Relaxed structures from a DFT study of these cases:
- a single Ru adatom on bare TaC(100)
- a 2-atom Ru cluster on bare TaC(100)
- a 3-atom Ru cluster on bare TaC(100)
- a 4-atom Ru cluster on bare TaC(100)
- a 5-atom Ru cluster on bare TaC(100)
- a 6-atom Ru cluster on bare TaC(100)

They can include metastable forms and reference structures, such as a clean host or a free molecule. Learned potentials proposed many of the starting structures, and made any amorphous part.

A slab (C52RuTa52), relaxed in r2SCAN+rVV10 with the first 52 atoms held:
105
Lattice="11.3545 0 0 0 11.3545 0 0 0 25.2" pbc="T T F"
C 0 0 2
Ta 2.184 0.437 2
C 4.367 0.873 2
Ta 6.551 1.31 2
C 8.734 1.747 2
Ta 10.918 2.184 2
C 1.747 2.62 2
Ta 3.93 3.057 2
C 6.114 3.494 2
Ta 8.298 3.93 2
C 10.481 4.367 2
Ta 1.31 4.804 2
C 3.494 5.24 2
Ta 5.677 5.677 2
C 7.861 6.114 2
Ta 10.044 6.551 2
C 0.873 6.987 2
Ta 3.057 7.424 2
C 5.24 7.861 2
Ta 7.424 8.298 2
C 9.608 8.734 2
Ta 0.437 9.171 2
C 2.62 9.608 2
Ta 4.804 10.044 2
C 6.987 10.481 2
Ta 9.171 10.918 2
Ta 0 0 4.227
C 2.184 0.437 4.227
Ta 4.367 0.873 4.227
C 6.551 1.31 4.227
Ta 8.734 1.747 4.227
C 10.918 2.184 4.227
Ta 1.747 2.62 4.227
C 3.93 3.057 4.227
Ta 6.114 3.494 4.227
C 8.298 3.93 4.227
Ta 10.481 4.367 4.227
C 1.31 4.804 4.227
Ta 3.494 5.24 4.227
C 5.677 5.677 4.227
Ta 7.861 6.114 4.227
C 10.044 6.551 4.227
Ta 0.873 6.987 4.227
C 3.057 7.424 4.227
Ta 5.24 7.861 4.227
C 7.424 8.298 4.227
Ta 9.608 8.734 4.227
C 0.437 9.171 4.227
Ta 2.62 9.608 4.227
C 4.804 10.044 4.227
Ta 6.987 10.481 4.227
C 9.171 10.918 4.227
Ta 6.551 1.311 6.388
Ta 10.939 2.171 6.418
Ta 3.916 3.036 6.418
Ta 8.298 3.938 6.398
Ta 1.31 4.805 6.388
Ta 5.684 5.677 6.398
Ta 10.037 6.551 6.399
Ta 3.058 7.423 6.389
Ta 7.424 8.291 6.399
Ta 0.448 9.19 6.418
Ta 4.785 10.058 6.418
Ta 9.17 10.917 6.388
Ta 2.183 0.437 6.504
C 4.377 0.875 6.498
C 8.739 1.75 6.476
C 1.744 2.63 6.498
C 6.112 3.493 6.477
C 10.482 4.366 6.477
C 3.497 5.236 6.476
C 7.861 6.114 6.474
C 0.87 6.992 6.477
C 5.239 7.862 6.477
C 9.609 8.736 6.478
C 2.623 9.598 6.497
C 6.983 10.478 6.476
C 11.345 11.352 6.498
C 2.183 0.433 8.544
Ta 8.728 1.758 8.541
Ta 6.115 3.505 8.546
Ta 10.47 4.37 8.547
Ta 3.504 5.248 8.541
Ta 7.861 6.114 8.547
Ta 0.863 6.982 8.542
Ta 5.253 7.859 8.547
Ta 9.605 8.723 8.547
Ta 6.994 10.471 8.542
Ta 4.411 0.88 8.627
Ta 1.738 2.662 8.632
Ta 2.63 9.56 8.619
Ta 11.31 11.343 8.624
C 6.545 1.308 8.732
C 10.906 2.193 8.716
C 3.942 3.069 8.715
C 8.302 3.929 8.726
C 1.313 4.798 8.732
C 5.676 5.673 8.726
C 10.046 6.555 8.727
C 3.054 7.429 8.732
C 7.42 8.299 8.727
C 0.429 9.163 8.722
C 4.812 10.035 8.721
C 9.176 10.92 8.732
Ru 2.182 0.496 10.392

A slab (C52RuTa52), relaxed in r2SCAN+rVV10 with the first 52 atoms held:
105
Lattice="11.3545 0 0 0 11.3545 0 0 0 25.2" pbc="T T F"
C 0 0 2
Ta 2.184 0.437 2
C 4.367 0.873 2
Ta 6.551 1.31 2
C 8.734 1.747 2
Ta 10.918 2.184 2
C 1.747 2.62 2
Ta 3.93 3.057 2
C 6.114 3.494 2
Ta 8.298 3.93 2
C 10.481 4.367 2
Ta 1.31 4.804 2
C 3.494 5.24 2
Ta 5.677 5.677 2
C 7.861 6.114 2
Ta 10.044 6.551 2
C 0.873 6.987 2
Ta 3.057 7.424 2
C 5.24 7.861 2
Ta 7.424 8.298 2
C 9.608 8.734 2
Ta 0.437 9.171 2
C 2.62 9.608 2
Ta 4.804 10.044 2
C 6.987 10.481 2
Ta 9.171 10.918 2
Ta 0 0 4.227
C 2.184 0.437 4.227
Ta 4.367 0.873 4.227
C 6.551 1.31 4.227
Ta 8.734 1.747 4.227
C 10.918 2.184 4.227
Ta 1.747 2.62 4.227
C 3.93 3.057 4.227
Ta 6.114 3.494 4.227
C 8.298 3.93 4.227
Ta 10.481 4.367 4.227
C 1.31 4.804 4.227
Ta 3.494 5.24 4.227
C 5.677 5.677 4.227
Ta 7.861 6.114 4.227
C 10.044 6.551 4.227
Ta 0.873 6.987 4.227
C 3.057 7.424 4.227
Ta 5.24 7.861 4.227
C 7.424 8.298 4.227
Ta 9.608 8.734 4.227
C 0.437 9.171 4.227
Ta 2.62 9.608 4.227
C 4.804 10.044 4.227
Ta 6.987 10.481 4.227
C 9.171 10.918 4.227
Ta 6.555 1.314 6.385
Ta 10.913 2.179 6.386
Ta 8.277 3.931 6.41
Ta 1.312 4.817 6.385
Ta 5.674 5.671 6.408
Ta 10.04 6.562 6.401
Ta 3.057 7.424 6.415
Ta 7.428 8.286 6.401
Ta 0.44 9.177 6.408
Ta 4.802 10.031 6.385
Ta 9.191 10.917 6.41
C 0.012 0.005 6.479
Ta 2.197 0.456 6.473
C 4.383 0.861 6.464
C 8.734 1.747 6.475
C 1.731 2.633 6.464
Ta 3.916 3.038 6.473
C 6.102 3.488 6.479
C 10.468 4.374 6.473
C 3.491 5.236 6.48
C 7.857 6.111 6.471
C 0.872 6.995 6.474
C 5.242 7.853 6.474
C 9.611 8.737 6.471
C 2.623 9.612 6.48
C 7.001 10.474 6.473
Ta 8.734 1.747 8.542
Ta 10.428 4.4 8.543
Ta 7.848 6.123 8.547
Ta 0.87 6.995 8.546
Ta 5.244 7.853 8.546
Ta 9.62 8.725 8.547
Ta 7.04 10.448 8.543
Ta 4.499 0.778 8.588
Ta 1.615 2.715 8.588
Ta 6.128 3.513 8.555
Ta 3.51 5.269 8.557
Ta 2.604 9.579 8.557
Ta 11.34 11.335 8.555
C 6.573 1.293 8.703
C 10.896 2.201 8.703
C 8.293 3.927 8.738
C 1.286 4.828 8.703
C 5.677 5.669 8.732
C 10.04 6.557 8.723
C 3.057 7.424 8.748
C 7.428 8.291 8.723
C 0.437 9.179 8.732
C 4.828 10.02 8.703
C 9.175 10.921 8.738
C 2.187 0.438 8.817
C 3.927 3.056 8.818
Ru 3.057 1.746 10.285

A slab (C52RuTa52), relaxed in RPBE with the first 52 atoms held:
105
Lattice="11.3545 0 0 0 11.3545 0 0 0 25.2" pbc="T T F"
C 0 0 2
Ta 2.184 0.437 2
C 4.367 0.873 2
Ta 6.551 1.31 2
C 8.734 1.747 2
Ta 10.918 2.184 2
C 1.747 2.62 2
Ta 3.93 3.057 2
C 6.114 3.494 2
Ta 8.298 3.93 2
C 10.481 4.367 2
Ta 1.31 4.804 2
C 3.494 5.24 2
Ta 5.677 5.677 2
C 7.861 6.114 2
Ta 10.044 6.551 2
C 0.873 6.987 2
Ta 3.057 7.424 2
C 5.24 7.861 2
Ta 7.424 8.298 2
C 9.608 8.734 2
Ta 0.437 9.171 2
C 2.62 9.608 2
Ta 4.804 10.044 2
C 6.987 10.481 2
Ta 9.171 10.918 2
Ta 0 0 4.227
C 2.184 0.437 4.227
Ta 4.367 0.873 4.227
C 6.551 1.31 4.227
Ta 8.734 1.747 4.227
C 10.918 2.184 4.227
Ta 1.747 2.62 4.227
C 3.93 3.057 4.227
Ta 6.114 3.494 4.227
C 8.298 3.93 4.227
Ta 10.481 4.367 4.227
C 1.31 4.804 4.227
Ta 3.494 5.24 4.227
C 5.677 5.677 4.227
Ta 7.861 6.114 4.227
C 10.044 6.551 4.227
Ta 0.873 6.987 4.227
C 3.057 7.424 4.227
Ta 5.24 7.861 4.227
C 7.424 8.298 4.227
Ta 9.608 8.734 4.227
C 0.437 9.171 4.227
Ta 2.62 9.608 4.227
C 4.804 10.044 4.227
Ta 6.987 10.481 4.227
C 9.171 10.918 4.227
Ta 6.551 1.311 6.42
Ta 8.298 3.938 6.432
Ta 1.309 4.805 6.42
Ta 5.684 5.677 6.432
Ta 10.037 6.551 6.433
Ta 3.058 7.423 6.421
Ta 7.424 8.291 6.433
Ta 9.169 10.917 6.42
Ta 2.183 0.437 6.54
C 4.375 0.875 6.527
C 8.738 1.75 6.502
Ta 10.937 2.173 6.452
C 1.745 2.628 6.527
Ta 3.918 3.038 6.453
C 6.112 3.493 6.504
C 10.482 4.366 6.504
C 3.496 5.237 6.502
C 7.861 6.114 6.499
C 0.871 6.991 6.503
C 5.24 7.862 6.504
C 9.608 8.735 6.504
Ta 0.447 9.189 6.453
C 2.622 9.599 6.526
Ta 4.787 10.056 6.453
C 6.984 10.479 6.503
C 11.346 11.352 6.527
C 2.183 0.433 8.618
Ta 8.728 1.758 8.596
Ta 6.116 3.505 8.602
Ta 10.47 4.37 8.602
Ta 3.504 5.247 8.596
Ta 7.861 6.114 8.603
Ta 0.862 6.982 8.597
Ta 5.252 7.858 8.602
Ta 9.604 8.723 8.603
Ta 6.993 10.471 8.597
Ta 4.414 0.88 8.684
Ta 1.738 2.665 8.688
Ta 2.629 9.557 8.676
Ta 11.307 11.343 8.681
C 6.548 1.308 8.8
C 10.907 2.193 8.785
C 3.942 3.068 8.785
C 8.303 3.929 8.797
C 1.312 4.801 8.8
C 5.676 5.672 8.797
C 10.046 6.556 8.798
C 3.055 7.426 8.8
C 7.419 8.299 8.798
C 0.428 9.163 8.791
C 4.811 10.035 8.79
C 9.173 10.92 8.8
Ru 2.181 0.489 10.49

A slab (C52RuTa52), relaxed in PBEsol with the first 52 atoms held:
105
Lattice="11.3545 0 0 0 11.3545 0 0 0 25.2" pbc="T T F"
C 0 0 2
Ta 2.184 0.437 2
C 4.367 0.873 2
Ta 6.551 1.31 2
C 8.734 1.747 2
Ta 10.918 2.184 2
C 1.747 2.62 2
Ta 3.93 3.057 2
C 6.114 3.494 2
Ta 8.298 3.93 2
C 10.481 4.367 2
Ta 1.31 4.804 2
C 3.494 5.24 2
Ta 5.677 5.677 2
C 7.861 6.114 2
Ta 10.044 6.551 2
C 0.873 6.987 2
Ta 3.057 7.424 2
C 5.24 7.861 2
Ta 7.424 8.298 2
C 9.608 8.734 2
Ta 0.437 9.171 2
C 2.62 9.608 2
Ta 4.804 10.044 2
C 6.987 10.481 2
Ta 9.171 10.918 2
Ta 0 0 4.227
C 2.184 0.437 4.227
Ta 4.367 0.873 4.227
C 6.551 1.31 4.227
Ta 8.734 1.747 4.227
C 10.918 2.184 4.227
Ta 1.747 2.62 4.227
C 3.93 3.057 4.227
Ta 6.114 3.494 4.227
C 8.298 3.93 4.227
Ta 10.481 4.367 4.227
C 1.31 4.804 4.227
Ta 3.494 5.24 4.227
C 5.677 5.677 4.227
Ta 7.861 6.114 4.227
C 10.044 6.551 4.227
Ta 0.873 6.987 4.227
C 3.057 7.424 4.227
Ta 5.24 7.861 4.227
C 7.424 8.298 4.227
Ta 9.608 8.734 4.227
C 0.437 9.171 4.227
Ta 2.62 9.608 4.227
C 4.804 10.044 4.227
Ta 6.987 10.481 4.227
C 9.171 10.918 4.227
Ta 6.551 1.31 6.38
Ta 10.938 2.173 6.408
Ta 3.918 3.038 6.408
Ta 8.297 3.938 6.389
Ta 1.31 4.805 6.38
Ta 5.684 5.678 6.389
Ta 10.037 6.55 6.39
Ta 3.057 7.423 6.381
Ta 7.425 8.291 6.39
Ta 0.447 9.189 6.408
Ta 4.786 10.056 6.408
Ta 9.169 10.918 6.381
Ta 2.183 0.437 6.478
C 4.376 0.875 6.479
C 8.739 1.751 6.458
C 1.745 2.629 6.479
C 6.112 3.493 6.46
C 10.482 4.366 6.46
C 3.497 5.236 6.458
C 7.861 6.114 6.457
C 0.87 6.992 6.459
C 5.24 7.862 6.46
C 9.609 8.735 6.46
C 2.622 9.598 6.478
C 6.983 10.478 6.459
C 11.345 11.352 6.478
C 2.183 0.433 8.527
Ta 8.727 1.758 8.518
Ta 6.115 3.505 8.523
Ta 10.47 4.369 8.524
Ta 3.504 5.248 8.518
Ta 7.861 6.114 8.524
Ta 0.863 6.981 8.519
Ta 5.252 7.86 8.524
Ta 9.606 8.723 8.524
Ta 6.994 10.471 8.519
Ta 4.412 0.88 8.596
Ta 1.738 2.663 8.6
Ta 2.629 9.559 8.59
Ta 11.309 11.343 8.594
C 6.546 1.308 8.706
C 10.907 2.193 8.693
C 3.941 3.067 8.693
C 8.302 3.929 8.702
C 1.312 4.799 8.706
C 5.676 5.672 8.701
C 10.046 6.556 8.703
C 3.054 7.428 8.707
C 7.419 8.299 8.702
C 0.429 9.163 8.698
C 4.811 10.035 8.697
C 9.175 10.92 8.707
Ru 2.182 0.49 10.362

A slab (C52Ru2Ta52, net moment 1.1 μB), relaxed in r2SCAN+rVV10 with the first 52 atoms held:
106
Lattice="11.3545 0 0 0 11.3545 0 0 0 25.2" pbc="T T F"
C 0 0 2
Ta 2.184 0.437 2
C 4.367 0.873 2
Ta 6.551 1.31 2
C 8.734 1.747 2
Ta 10.918 2.184 2
C 1.747 2.62 2
Ta 3.93 3.057 2
C 6.114 3.494 2
Ta 8.298 3.93 2
C 10.481 4.367 2
Ta 1.31 4.804 2
C 3.494 5.24 2
Ta 5.677 5.677 2
C 7.861 6.114 2
Ta 10.044 6.551 2
C 0.873 6.987 2
Ta 3.057 7.424 2
C 5.24 7.861 2
Ta 7.424 8.298 2
C 9.608 8.734 2
Ta 0.437 9.171 2
C 2.62 9.608 2
Ta 4.804 10.044 2
C 6.987 10.481 2
Ta 9.171 10.918 2
Ta 0 0 4.227
C 2.184 0.437 4.227
Ta 4.367 0.873 4.227
C 6.551 1.31 4.227
Ta 8.734 1.747 4.227
C 10.918 2.184 4.227
Ta 1.747 2.62 4.227
C 3.93 3.057 4.227
Ta 6.114 3.494 4.227
C 8.298 3.93 4.227
Ta 10.481 4.367 4.227
C 1.31 4.804 4.227
Ta 3.494 5.24 4.227
C 5.677 5.677 4.227
Ta 7.861 6.114 4.227
C 10.044 6.551 4.227
Ta 0.873 6.987 4.227
C 3.057 7.424 4.227
Ta 5.24 7.861 4.227
C 7.424 8.298 4.227
Ta 9.608 8.734 4.227
C 0.437 9.171 4.227
Ta 2.62 9.608 4.227
C 4.804 10.044 4.227
Ta 6.987 10.481 4.227
C 9.171 10.918 4.227
Ta 2.194 0.43 6.388
Ta 10.901 2.196 6.393
Ta 3.947 3.044 6.393
Ta 1.3 4.81 6.388
Ta 5.692 5.67 6.393
Ta 10.039 6.533 6.414
Ta 3.052 7.437 6.394
Ta 7.424 8.297 6.389
Ta 0.442 9.158 6.394
Ta 4.809 10.062 6.414
Ta 9.156 10.925 6.393
C 4.364 0.873 6.489
Ta 6.561 1.328 6.521
C 8.745 1.738 6.501
C 1.747 2.62 6.479
C 6.103 3.502 6.501
Ta 8.287 3.913 6.521
C 10.484 4.367 6.489
C 3.494 5.243 6.477
C 7.862 6.117 6.486
C 0.873 6.985 6.473
C 5.239 7.864 6.477
C 9.609 8.731 6.477
C 2.621 9.61 6.473
C 6.986 10.477 6.487
C 0 11.351 6.477
Ta 1.747 2.62 8.54
Ta 3.472 5.254 8.54
Ta 0.873 6.997 8.546
Ta 5.221 7.858 8.545
Ta 9.627 8.737 8.545
Ta 2.621 9.598 8.546
Ta 0.021 11.341 8.54
Ta 4.314 0.853 8.594
C 6.539 1.293 8.592
C 8.309 3.947 8.592
Ta 10.534 4.387 8.594
Ta 7.863 6.176 8.589
Ta 6.985 10.419 8.589
C 2.18 0.439 8.728
Ta 8.807 1.692 8.701
C 10.935 2.166 8.712
C 3.913 3.075 8.712
Ta 6.042 3.548 8.701
C 1.313 4.802 8.728
C 5.657 5.693 8.712
C 10.046 6.545 8.741
C 3.056 7.43 8.72
C 7.424 8.297 8.74
C 0.437 9.165 8.72
C 4.802 10.05 8.741
C 9.192 10.902 8.712
Ru 6.719 1.565 10.446
Ru 8.13 3.675 10.446

A slab (C52Ru2Ta52), relaxed in r2SCAN+rVV10 with the first 52 atoms held:
106
Lattice="11.3545 0 0 0 11.3545 0 0 0 25.2" pbc="T T F"
C 0 0 2
Ta 2.184 0.437 2
C 4.367 0.873 2
Ta 6.551 1.31 2
C 8.734 1.747 2
Ta 10.918 2.184 2
C 1.747 2.62 2
Ta 3.93 3.057 2
C 6.114 3.494 2
Ta 8.298 3.93 2
C 10.481 4.367 2
Ta 1.31 4.804 2
C 3.494 5.24 2
Ta 5.677 5.677 2
C 7.861 6.114 2
Ta 10.044 6.551 2
C 0.873 6.987 2
Ta 3.057 7.424 2
C 5.24 7.861 2
Ta 7.424 8.298 2
C 9.608 8.734 2
Ta 0.437 9.171 2
C 2.62 9.608 2
Ta 4.804 10.044 2
C 6.987 10.481 2
Ta 9.171 10.918 2
Ta 0 0 4.227
C 2.184 0.437 4.227
Ta 4.367 0.873 4.227
C 6.551 1.31 4.227
Ta 8.734 1.747 4.227
C 10.918 2.184 4.227
Ta 1.747 2.62 4.227
C 3.93 3.057 4.227
Ta 6.114 3.494 4.227
C 8.298 3.93 4.227
Ta 10.481 4.367 4.227
C 1.31 4.804 4.227
Ta 3.494 5.24 4.227
C 5.677 5.677 4.227
Ta 7.861 6.114 4.227
C 10.044 6.551 4.227
Ta 0.873 6.987 4.227
C 3.057 7.424 4.227
Ta 5.24 7.861 4.227
C 7.424 8.298 4.227
Ta 9.608 8.734 4.227
C 0.437 9.171 4.227
Ta 2.62 9.608 4.227
C 4.804 10.044 4.227
Ta 6.987 10.481 4.227
C 9.171 10.918 4.227
Ta 2.188 0.43 6.387
Ta 6.59 1.284 6.448
Ta 10.907 2.16 6.39
Ta 3.943 3.065 6.4
Ta 8.29 3.92 6.385
Ta 1.324 4.813 6.395
Ta 5.663 5.669 6.394
Ta 10.052 6.561 6.385
Ta 3.044 7.416 6.399
Ta 7.436 8.321 6.39
Ta 0.397 9.197 6.449
Ta 4.799 10.05 6.386
C 0.002 0.008 6.478
C 4.376 0.876 6.479
C 8.744 1.748 6.479
C 1.752 2.624 6.477
C 6.121 3.484 6.476
C 10.486 4.37 6.476
C 3.494 5.241 6.465
C 7.856 6.111 6.476
C 0.867 6.997 6.476
C 5.235 7.857 6.476
C 9.598 8.733 6.479
C 2.611 9.605 6.479
C 6.985 10.473 6.478
Ta 9.171 10.918 6.641
Ta 4.356 0.892 8.546
Ta 1.769 2.661 8.54
Ta 6.095 3.497 8.547
Ta 10.51 4.397 8.537
Ta 3.494 5.241 8.541
Ta 7.832 6.085 8.537
Ta 0.892 6.984 8.547
Ta 5.218 7.82 8.54
Ta 2.631 9.588 8.547
Ta 0.116 0.075 8.632
Ta 8.768 1.879 8.63
Ta 9.574 8.604 8.633
Ta 6.871 10.406 8.63
C 2.213 0.454 8.72
C 6.534 1.326 8.741
C 10.941 2.204 8.719
C 3.938 3.06 8.722
C 8.305 3.958 8.71
C 1.315 4.808 8.733
C 5.673 5.673 8.733
C 10.037 6.524 8.711
C 3.05 7.421 8.722
C 7.401 8.277 8.718
C 0.454 9.155 8.741
C 4.774 10.027 8.718
C 9.169 10.919 8.856
Ru 8.104 0.276 10.416
Ru 10.229 10.212 10.421

A slab (C52Ru2Ta52, net moment 2.7 μB), relaxed in r2SCAN+rVV10 with the first 52 atoms held:
106
Lattice="11.3545 0 0 0 11.3545 0 0 0 25.2" pbc="T T F"
C 0 0 2
Ta 2.184 0.437 2
C 4.367 0.873 2
Ta 6.551 1.31 2
C 8.734 1.747 2
Ta 10.918 2.184 2
C 1.747 2.62 2
Ta 3.93 3.057 2
C 6.114 3.494 2
Ta 8.298 3.93 2
C 10.481 4.367 2
Ta 1.31 4.804 2
C 3.494 5.24 2
Ta 5.677 5.677 2
C 7.861 6.114 2
Ta 10.044 6.551 2
C 0.873 6.987 2
Ta 3.057 7.424 2
C 5.24 7.861 2
Ta 7.424 8.298 2
C 9.608 8.734 2
Ta 0.437 9.171 2
C 2.62 9.608 2
Ta 4.804 10.044 2
C 6.987 10.481 2
Ta 9.171 10.918 2
Ta 0 0 4.227
C 2.184 0.437 4.227
Ta 4.367 0.873 4.227
C 6.551 1.31 4.227
Ta 8.734 1.747 4.227
C 10.918 2.184 4.227
Ta 1.747 2.62 4.227
C 3.93 3.057 4.227
Ta 6.114 3.494 4.227
C 8.298 3.93 4.227
Ta 10.481 4.367 4.227
C 1.31 4.804 4.227
Ta 3.494 5.24 4.227
C 5.677 5.677 4.227
Ta 7.861 6.114 4.227
C 10.044 6.551 4.227
Ta 0.873 6.987 4.227
C 3.057 7.424 4.227
Ta 5.24 7.861 4.227
C 7.424 8.298 4.227
Ta 9.608 8.734 4.227
C 0.437 9.171 4.227
Ta 2.62 9.608 4.227
C 4.804 10.044 4.227
Ta 6.987 10.481 4.227
C 9.171 10.918 4.227
Ta 2.189 0.446 6.411
Ta 6.549 1.301 6.386
Ta 10.94 2.18 6.409
Ta 8.3 3.93 6.388
Ta 1.308 4.804 6.388
Ta 10.023 6.554 6.409
Ta 3.059 7.434 6.386
Ta 7.418 8.288 6.411
Ta 0.432 9.182 6.401
Ta 4.803 10.045 6.416
Ta 9.175 10.906 6.401
C 0.005 0.003 6.471
C 4.371 0.881 6.483
C 8.748 1.739 6.473
C 1.76 2.629 6.482
Ta 3.949 3.085 6.459
C 6.125 3.483 6.464
C 10.481 4.367 6.471
C 3.482 5.251 6.464
Ta 5.658 5.648 6.459
C 7.847 6.105 6.482
C 0.86 6.995 6.473
C 5.237 7.853 6.483
C 9.602 8.731 6.471
C 2.618 9.615 6.472
C 6.989 10.474 6.472
Ta 8.791 1.713 8.543
Ta 10.481 4.367 8.54
Ta 0.817 7.021 8.543
Ta 9.595 8.742 8.547
Ta 2.615 9.614 8.545
Ta 6.992 10.475 8.545
Ta 0.012 11.346 8.547
Ta 4.36 0.845 8.559
Ta 1.731 2.612 8.558
Ta 6.258 3.391 8.593
Ta 3.35 5.344 8.594
Ta 7.876 6.121 8.558
Ta 5.247 7.889 8.56
C 2.189 0.453 8.725
C 6.577 1.276 8.705
C 10.926 2.188 8.74
C 8.327 3.914 8.704
C 1.28 4.82 8.705
C 10.036 6.546 8.739
C 3.03 7.458 8.704
C 7.418 8.28 8.725
C 0.431 9.18 8.723
C 9.176 10.908 8.723
C 3.945 3.075 8.816
C 5.663 5.657 8.814
C 4.804 10.044 8.75
Ru 4.796 4.358 10.358
Ru 4.732 4.286 12.603

A slab (C52Ru2Ta52, net moment 0.8 μB), relaxed in RPBE with the first 52 atoms held:
106
Lattice="11.3545 0 0 0 11.3545 0 0 0 25.2" pbc="T T F"
C 0 0 2
Ta 2.184 0.437 2
C 4.367 0.873 2
Ta 6.551 1.31 2
C 8.734 1.747 2
Ta 10.918 2.184 2
C 1.747 2.62 2
Ta 3.93 3.057 2
C 6.114 3.494 2
Ta 8.298 3.93 2
C 10.481 4.367 2
Ta 1.31 4.804 2
C 3.494 5.24 2
Ta 5.677 5.677 2
C 7.861 6.114 2
Ta 10.044 6.551 2
C 0.873 6.987 2
Ta 3.057 7.424 2
C 5.24 7.861 2
Ta 7.424 8.298 2
C 9.608 8.734 2
Ta 0.437 9.171 2
C 2.62 9.608 2
Ta 4.804 10.044 2
C 6.987 10.481 2
Ta 9.171 10.918 2
Ta 0 0 4.227
C 2.184 0.437 4.227
Ta 4.367 0.873 4.227
C 6.551 1.31 4.227
Ta 8.734 1.747 4.227
C 10.918 2.184 4.227
Ta 1.747 2.62 4.227
C 3.93 3.057 4.227
Ta 6.114 3.494 4.227
C 8.298 3.93 4.227
Ta 10.481 4.367 4.227
C 1.31 4.804 4.227
Ta 3.494 5.24 4.227
C 5.677 5.677 4.227
Ta 7.861 6.114 4.227
C 10.044 6.551 4.227
Ta 0.873 6.987 4.227
C 3.057 7.424 4.227
Ta 5.24 7.861 4.227
C 7.424 8.298 4.227
Ta 9.608 8.734 4.227
C 0.437 9.171 4.227
Ta 2.62 9.608 4.227
C 4.804 10.044 4.227
Ta 6.987 10.481 4.227
C 9.171 10.918 4.227
Ta 2.192 0.43 6.423
Ta 10.903 2.193 6.425
Ta 3.945 3.047 6.425
Ta 1.301 4.81 6.423
Ta 5.691 5.672 6.425
Ta 3.053 7.436 6.429
Ta 7.424 8.297 6.423
Ta 0.441 9.159 6.429
Ta 9.158 10.923 6.425
C 4.364 0.874 6.52
Ta 6.559 1.325 6.549
C 8.744 1.738 6.531
C 1.747 2.62 6.505
C 6.104 3.502 6.531
Ta 8.289 3.915 6.55
C 10.484 4.367 6.52
C 3.493 5.244 6.502
C 7.862 6.117 6.516
Ta 10.04 6.535 6.452
C 0.873 6.986 6.5
C 5.239 7.864 6.503
C 9.609 8.731 6.503
C 2.621 9.609 6.5
Ta 4.808 10.06 6.452
C 6.987 10.478 6.516
C 0.001 11.351 6.502
Ta 1.747 2.62 8.595
Ta 3.473 5.256 8.594
Ta 0.873 6.995 8.603
Ta 5.222 7.861 8.6
Ta 9.626 8.734 8.6
Ta 2.621 9.6 8.603
Ta 0.021 11.339 8.594
Ta 4.317 0.858 8.656
C 6.543 1.3 8.65
C 8.306 3.941 8.65
Ta 10.531 4.382 8.656
Ta 7.86 6.17 8.65
Ta 6.988 10.425 8.65
C 2.181 0.439 8.798
Ta 8.806 1.693 8.755
C 10.937 2.166 8.781
C 3.911 3.075 8.781
Ta 6.042 3.548 8.755
C 1.313 4.802 8.798
C 5.656 5.695 8.781
C 10.046 6.545 8.812
C 3.056 7.43 8.793
C 7.424 8.297 8.809
C 0.437 9.165 8.793
C 4.802 10.05 8.812
C 9.192 10.9 8.782
Ru 6.704 1.544 10.525
Ru 8.144 3.696 10.525

A slab (C52Ru2Ta52, net moment 0.5 μB), relaxed in PBEsol with the first 52 atoms held:
106
Lattice="11.3545 0 0 0 11.3545 0 0 0 25.2" pbc="T T F"
C 0 0 2
Ta 2.184 0.437 2
C 4.367 0.873 2
Ta 6.551 1.31 2
C 8.734 1.747 2
Ta 10.918 2.184 2
C 1.747 2.62 2
Ta 3.93 3.057 2
C 6.114 3.494 2
Ta 8.298 3.93 2
C 10.481 4.367 2
Ta 1.31 4.804 2
C 3.494 5.24 2
Ta 5.677 5.677 2
C 7.861 6.114 2
Ta 10.044 6.551 2
C 0.873 6.987 2
Ta 3.057 7.424 2
C 5.24 7.861 2
Ta 7.424 8.298 2
C 9.608 8.734 2
Ta 0.437 9.171 2
C 2.62 9.608 2
Ta 4.804 10.044 2
C 6.987 10.481 2
Ta 9.171 10.918 2
Ta 0 0 4.227
C 2.184 0.437 4.227
Ta 4.367 0.873 4.227
C 6.551 1.31 4.227
Ta 8.734 1.747 4.227
C 10.918 2.184 4.227
Ta 1.747 2.62 4.227
C 3.93 3.057 4.227
Ta 6.114 3.494 4.227
C 8.298 3.93 4.227
Ta 10.481 4.367 4.227
C 1.31 4.804 4.227
Ta 3.494 5.24 4.227
C 5.677 5.677 4.227
Ta 7.861 6.114 4.227
C 10.044 6.551 4.227
Ta 0.873 6.987 4.227
C 3.057 7.424 4.227
Ta 5.24 7.861 4.227
C 7.424 8.298 4.227
Ta 9.608 8.734 4.227
C 0.437 9.171 4.227
Ta 2.62 9.608 4.227
C 4.804 10.044 4.227
Ta 6.987 10.481 4.227
C 9.171 10.918 4.227
Ta 2.194 0.432 6.383
Ta 10.903 2.194 6.387
Ta 3.945 3.047 6.387
Ta 1.3 4.809 6.383
Ta 5.691 5.673 6.386
Ta 10.04 6.535 6.406
Ta 3.053 7.436 6.386
Ta 7.424 8.297 6.386
Ta 0.441 9.159 6.386
Ta 4.808 10.06 6.406
Ta 9.157 10.922 6.386
C 4.363 0.873 6.472
Ta 6.559 1.326 6.491
C 8.744 1.738 6.481
C 1.747 2.62 6.46
C 6.105 3.502 6.481
Ta 8.289 3.914 6.491
C 10.485 4.368 6.472
C 3.493 5.244 6.458
C 7.862 6.118 6.47
C 0.873 6.986 6.457
C 5.239 7.865 6.458
C 9.609 8.73 6.458
C 2.62 9.61 6.457
C 6.986 10.477 6.47
C 0.001 11.351 6.458
Ta 1.747 2.62 8.518
Ta 3.472 5.254 8.517
Ta 0.872 6.996 8.524
Ta 5.222 7.859 8.522
Ta 9.626 8.736 8.522
Ta 2.622 9.599 8.524
Ta 0.021 11.341 8.517
Ta 4.316 0.857 8.57
C 6.541 1.297 8.57
C 8.307 3.944 8.57
Ta 10.532 4.383 8.57
Ta 7.86 6.173 8.565
Ta 6.989 10.422 8.565
C 2.182 0.438 8.703
Ta 8.809 1.691 8.663
C 10.937 2.165 8.693
C 3.911 3.076 8.693
Ta 6.039 3.549 8.663
C 1.312 4.803 8.703
C 5.656 5.695 8.692
C 10.046 6.545 8.714
C 3.056 7.43 8.697
C 7.424 8.297 8.714
C 0.438 9.165 8.697
C 4.802 10.05 8.714
C 9.192 10.9 8.692
Ru 6.722 1.571 10.403
Ru 8.126 3.67 10.403
